Relaxed structures: amorphous Ni56Fe29B15

A learned potential made each cell by melting and quenching, and DFT then relaxed it at 0 K.

A cell of the glass, with its volume free (B14Fe28Ni54), relaxed in r2SCAN:
96
Lattice="9.9942 0 0 0 9.9942 0 0 0 9.9942" pbc="T T T"
Ni 0.832 6.565 0.104
Ni 5.96 7.532 0.296
Ni 8.043 9.695 0.313
Ni 8.275 2.93 0.483
Ni 8.306 7.216 0.572
Ni 4.272 9.303 0.675
Ni 2.255 4.325 0.775
Ni 0.175 8.768 0.961
Fe 5.913 3.191 1.163
Fe 2.075 0.468 1.318
Ni 9.638 1.139 1.27
Fe 4.631 5.617 1.305
B 2.499 6.18 1.281
Ni 8.987 5.079 1.391
B 2.529 2.47 1.601
Ni 2.297 8.06 1.782
Fe 4.434 1.289 2.021
Ni 7.214 1.209 2.11
Fe 0.404 3.231 2.081
Fe 6.833 6.117 2.148
Ni 7.055 8.601 2.155
B 8.747 9.67 2.251
Ni 0.961 5.791 2.447
Ni 4.803 7.746 2.51
Fe 3.929 3.577 2.57
Fe 7.71 3.596 2.842
Fe 9.137 7.362 2.937
B 5.895 2.421 3.185
Fe 0.689 9.728 3.182
Fe 3.257 6.097 3.256
Fe 3.377 9.475 3.4
Ni 2.207 1.682 3.523
Ni 5.71 9.933 3.548
Ni 9.206 1.752 3.618
Ni 1.942 4.052 3.792
Fe 5.684 4.602 3.771
Ni 1.501 7.665 3.984
Ni 9.597 4.425 4.168
Ni 7.691 5.806 4.247
Ni 8.331 9.447 4.207
Fe 6.377 7.724 4.315
B 1.195 5.731 4.443
Ni 4.525 2.291 4.611
B 0.646 2.724 4.585
Ni 6.989 1.549 4.654
Ni 4.048 7.493 5.022
B 0.087 8.85 5.047
Ni 3.748 4.766 5.132
B 3.042 1.024 5.316
Ni 9.722 6.77 5.303
Ni 0.655 0.886 5.45
Ni 2.334 9.193 5.521
B 6.746 9.583 5.458
Ni 4.666 9.921 5.669
Ni 2.3 2.784 5.799
Fe 8.683 2.704 5.854
Ni 5.879 5.89 5.993
Ni 6.361 3.438 6.059
Ni 2.02 6.518 6.055
Ni 8.231 5.145 6.35
Ni 7.988 7.947 6.256
Fe 0.688 4.437 6.41
Fe 8.666 0.146 6.647
B 3.916 6.177 6.653
Fe 5.63 8.123 6.765
Fe 6.402 1.073 6.984
Ni 4.242 2.015 6.982
Fe 0.71 8.544 7.038
Ni 4.431 4.297 7.26
Ni 3.309 8.011 7.446
Fe 2.253 0.764 7.499
Fe 0.272 2.309 7.592
B 6.387 4.75 7.648
Ni 0.028 6.272 7.764
Ni 2.481 3.211 8.15
Fe 8.319 3.859 8.236
Ni 2.511 5.55 8.176
Fe 7.468 6.574 8.156
Ni 4.505 0.039 8.272
Ni 5.066 6.27 8.373
Ni 6.845 9.1 8.424
B 1.674 7.352 8.493
Ni 8.102 1.449 8.564
Ni 6.086 2.906 8.576
Ni 9.076 8.273 8.641
B 4.846 8.244 8.864
Fe 0.123 0.299 9.001
Ni 0.431 4.275 9.16
Ni 2.166 9.182 9.287
B 9.005 5.688 9.448
Ni 4.311 4.159 9.559
Fe 3.775 1.831 9.734
Ni 3.346 7.135 9.797
Fe 1.288 2.21 9.883
Fe 6.83 5.05 9.874
Ni 6.037 0.934 9.972

A cell of the glass, with its volume free (B16Fe30Ni58), relaxed in r2SCAN:
104
Lattice="10.2208 0 0 0 10.2208 0 0 0 10.2208" pbc="T T T"
Ni 10.108 2.381 0.084
Fe 2.124 0.428 0.326
Ni 9.592 0.092 0.37
Ni 8.545 4.222 0.541
Ni 0.8 8.427 0.498
Ni 7.089 10.066 0.452
Ni 4.032 2.046 0.703
Fe 5.196 6.172 0.78
Fe 1.858 6.274 0.779
Fe 9.507 6.513 0.772
Fe 7.962 1.942 0.858
Fe 5.836 3.559 1.115
Fe 0.683 4.265 1.287
Fe 3.381 4.349 1.364
Ni 7.539 7.988 1.408
Fe 5.04 8.746 1.681
Fe 7.291 5.624 1.839
B 9.485 8.599 1.795
Fe 1.895 2.348 1.932
Fe 5.842 1.116 2.044
Ni 2.538 8.603 2.057
Fe 0.751 0.058 2.342
Ni 8.485 0.017 2.52
Fe 3.433 0.475 2.534
Fe 3.558 6.563 2.557
Fe 9.764 2.337 2.736
Ni 7.521 3.336 2.783
Fe 0.697 7.125 2.786
Ni 9.423 4.905 2.857
Fe 5.293 4.742 3.15
Ni 1.793 4.869 3.195
Ni 5.944 7.09 3.218
Ni 8.611 7.271 3.37
Ni 6.471 9.416 3.432
B 5.83 2.551 3.473
Ni 3.835 2.739 3.468
B 9.769 8.969 3.591
Ni 4.065 8.715 3.987
Ni 1.597 1.74 4.134
Fe 7.631 1.406 4.206
Ni 7.495 5.248 4.224
Ni 1.787 9.462 4.364
B 4.424 6.743 4.458
B 3.192 0.696 4.642
Ni 5.2 0.898 4.612
Fe 2.256 7.015 4.576
Ni 9.897 0.475 4.669
B 7.169 7.288 4.739
Ni 3.596 4.92 4.797
Fe 8.937 3.456 4.924
Ni 0.137 5.601 4.868
Ni 8.187 9.034 5.054
Ni 5.844 3.442 5.19
Ni 0.058 7.948 5.208
Fe 1.514 3.725 5.266
Fe 5.764 8.519 5.641
B 6.814 0.155 5.714
Ni 5.826 5.966 5.65
Fe 3.68 2.352 6.001
Ni 8.42 6.523 6.02
Ni 3.666 9.766 6.178
B 8.554 0.463 6.265
Ni 1.742 0.813 6.354
Ni 3.872 7.106 6.371
Ni 7.433 2.057 6.543
Ni 1.813 8.315 6.617
Ni 9.869 1.972 6.664
Ni 7.453 4.48 6.803
Ni 1.793 5.801 6.783
B 10.216 6.512 6.839
Ni 9.914 4.428 6.957
Ni 3.883 4.588 7.059
Fe 5.491 0.726 7.221
Ni 9.952 9.544 7.171
Ni 7.418 9.239 7.391
Ni 1.861 3.266 7.527
B 5.717 5.087 7.511
B 9.046 7.761 7.468
Ni 5.615 3.07 7.589
Fe 6.806 6.96 7.744
Fe 4.749 8.742 7.955
B 2.78 7.239 8.097
Fe 3.502 1.553 8.442
B 0.063 2.926 8.368
Ni 8.38 0.834 8.605
Ni 0.909 1.087 8.573
Ni 8.338 3.211 8.618
Fe 8.755 5.877 8.562
Ni 4.661 6.392 8.621
Ni 0.742 7.323 8.581
Ni 2.454 9.381 8.571
B 6.382 10.065 8.873
Ni 2.595 5.389 9.048
B 0.369 9.437 9.067
Ni 0.38 4.7 9.283
Ni 6.619 4.903 9.326
Ni 4.387 3.908 9.41
Ni 8.715 8.356 9.366
Ni 6.13 1.84 9.504
Ni 6.102 8.113 9.713
Ni 2.142 3.005 9.862
Ni 4.624 10.125 9.993
B 7.45 6.636 10.063
Fe 3.43 7.896 10.16

A cell of the glass, with its volume free (B14Fe28Ni54), relaxed in r2SCAN:
96
Lattice="9.9793 0 0 0 9.9793 0 0 0 9.9793" pbc="T T T"
B 3.517 1.778 0.03
Ni 5.43 4.775 0.026
Fe 1.986 9.864 0.02
B 0.085 1.571 0.113
Ni 0.486 8.057 0.162
Fe 2.609 4.014 0.384
Ni 7.83 0.822 0.498
Ni 5.901 9.278 0.62
Ni 6.912 3.099 0.902
Fe 2.139 6.642 0.911
Ni 3.458 8.475 1.144
Ni 1.762 1.88 1.235
Ni 8.922 6.626 1.308
Ni 9.844 0.088 1.448
Ni 6.6 6.318 1.442
Ni 4.132 0.685 1.492
Ni 9.239 2.724 1.548
Ni 4.508 3.018 1.498
Ni 0.509 4.842 1.508
B 6.117 1.25 1.559
B 5.899 4.499 2.037
Ni 4.046 5.522 2.02
B 9.727 8.188 2.14
Ni 7.668 8.662 2.174
Ni 7.952 4.604 2.548
Ni 2.362 3.592 2.721
B 1.964 5.553 2.687
Ni 5.302 7.838 2.721
Fe 8.01 0.94 2.897
Fe 1.606 9.308 2.878
B 3.782 9.243 2.957
Fe 6.331 2.595 3.212
Fe 5.676 0.105 3.35
Ni 0.547 1.725 3.324
Ni 2.958 7.368 3.265
Ni 3.023 1.331 3.446
Ni 0.569 6.855 3.403
Ni 8.099 6.762 3.561
Ni 5.911 5.631 3.751
Fe 4.376 3.762 3.859
Ni 0.453 4.388 3.886
Fe 9.367 9.233 3.974
Ni 8.542 2.871 4.088
Fe 2.778 5.373 4.566
Ni 6.856 8.412 4.692
Ni 3.543 9.51 4.932
B 9.448 1.293 5.031
Ni 4.895 1.641 5.009
Ni 1.315 0.374 5.094
Fe 2.046 2.846 5.058
Ni 4.58 7.347 5.11
Fe 7.2 0.725 5.226
Fe 8.487 4.997 5.155
Fe 6.391 3.713 5.406
B 9.915 3.328 5.532
B 4.838 5.409 5.542
Ni 9.173 7.476 5.532
Ni 1.708 7.907 5.496
Fe 0.812 5.69 6.021
Ni 6.67 6.278 5.974
Fe 3.93 3.627 6.248
Ni 9.242 9.809 6.418
Ni 8.302 2.306 6.477
B 3.385 8.305 6.631
Fe 5.319 9.601 6.561
Ni 3.085 6.171 6.742
Ni 3.322 1.334 6.753
Ni 0.661 1.888 6.814
Ni 7.483 8.245 7.109
Ni 5.852 2.146 7.194
Fe 1.728 9.629 7.332
Ni 9.693 4.056 7.416
Fe 8.716 6.125 7.4
Ni 7.365 4.252 7.548
Ni 5.255 5.003 7.545
Ni 2.037 3.988 7.588
Fe 5.007 7.363 7.554
Ni 0.158 7.902 7.754
Fe 7.282 0.412 8.028
Ni 2.626 7.829 8.633
Fe 1.984 1.808 8.688
Ni 4.097 3.142 8.656
B 6.162 8.602 8.683
Fe 4.154 9.761 8.724
Ni 9.721 0.188 8.787
Fe 8.302 2.461 8.882
B 6.192 3.337 8.876
Fe 0.93 5.787 8.882
Ni 6.943 6.55 8.883
Ni 3.416 5.616 8.996
B 9.089 6.775 9.308
Ni 0.476 3.448 9.545
Ni 5.587 1.549 9.605
Fe 8.082 8.567 9.713
Fe 8.404 4.742 9.842
Fe 4.885 7.191 9.938

A cell of the glass, with its volume free (B16Fe30Ni58), relaxed in r2SCAN:
104
Lattice="10.234 0 0 0 10.234 0 0 0 10.234" pbc="T T T"
Ni 6.216 5.635 0.022
Ni 2.397 6.644 0.176
Fe 3.66 8.691 0.413
Fe 7.865 9.268 0.472
B 7.215 7.277 0.63
Fe 5.528 10.125 0.561
Fe 9.247 1.598 0.708
B 6.126 2.038 0.691
Ni 8.577 5.853 0.694
B 3.415 3.144 0.768
Fe 0.401 9.884 0.763
Ni 7.58 3.444 1.072
B 1.548 8.237 1.064
Ni 1.978 4.448 1.151
Ni 5.277 3.668 1.269
Ni 1.505 2.054 1.452
Ni 9.875 3.952 1.631
Ni 0.541 6.543 1.695
Fe 5.484 7.583 1.741
Fe 4.248 1.427 1.827
Fe 4.085 5.604 1.769
Ni 7.262 1.101 1.912
Fe 8.655 7.754 2.147
Ni 2.485 10.008 2.098
Fe 6.803 5.436 2.349
B 4.407 9.336 2.426
B 2.07 5.76 2.627
Ni 2.919 7.624 2.618
Ni 9.103 10.031 2.58
B 0.732 0.603 2.709
Ni 3.38 3.371 2.812
Fe 6.768 9.28 2.903
B 8.312 3.83 2.998
Ni 0.678 8.624 3.016
Ni 9.697 2.132 3.165
Ni 9.085 5.722 3.224
Ni 6.631 2.746 3.432
B 5.039 6.458 3.486
Fe 1.256 3.95 3.595
Ni 5.08 0.532 3.771
Ni 5.15 4.478 3.792
Fe 2.21 1.568 3.912
Ni 7.015 7.179 4.002
Ni 3.192 5.588 4.213
Ni 0.981 6.492 4.162
Ni 4.809 8.275 4.195
Fe 7.921 0.894 4.301
B 4.651 2.486 4.298
Ni 2.806 9.487 4.428
Ni 0.175 0.28 4.649
Ni 9.5 3.924 4.712
Ni 7.348 4.863 4.676
Fe 8.797 8.607 4.723
B 6.098 1.726 5.167
Ni 3.123 3.324 5.316
Ni 5.349 6.174 5.482
Ni 0.859 8.414 5.504
Fe 6.49 9.668 5.474
Ni 9.21 6.259 5.575
B 1.922 0.453 5.744
Ni 2.997 7.279 5.77
Fe 0.713 2.341 5.869
Ni 7.858 2.668 5.936
Fe 4.176 0.927 5.963
Ni 5.661 3.63 5.963
Ni 1.128 4.883 6.04
Ni 8.571 0.254 6.464
Ni 7.187 7.327 6.45
B 9.4 4.162 6.653
Ni 3.591 5.214 6.744
Fe 5.013 8.355 6.768
Ni 2.757 9.288 6.933
Ni 7.572 4.9 7.084
Ni 0.559 0.04 7.156
B 2.248 3.539 7.166
Ni 9.269 8.236 7.187
Fe 6.184 1.432 7.346
Ni 1.254 7.422 7.549
Ni 4.164 3.085 7.588
Fe 2.504 1.374 7.653
Ni 9.741 5.828 7.809
Fe 5.575 5.914 7.903
Fe 8.813 2.009 7.978
Fe 7.022 9.401 7.996
Ni 0.425 3.523 8.061
Fe 3.555 7.333 8.333
Fe 1.982 5.398 8.358
Ni 4.516 10.004 8.49
Ni 6.287 3.591 8.828
Fe 7.914 6.997 8.778
Fe 9.276 9.847 8.928
Ni 1.775 9.075 9.145
Fe 8.531 4.151 9.214
Ni 0.687 1.334 9.251
Ni 2.353 3.098 9.343
Ni 7.251 1.227 9.545
Fe 4.645 2.034 9.534
Ni 5.804 8.012 9.493
Ni 4.041 4.772 9.58
Ni 10.129 7.659 9.788
Ni 0.343 5.183 9.926
Ni 2.875 0.713 10.117
B 0.475 3.17 10.18
B 4.45 6.686 10.182
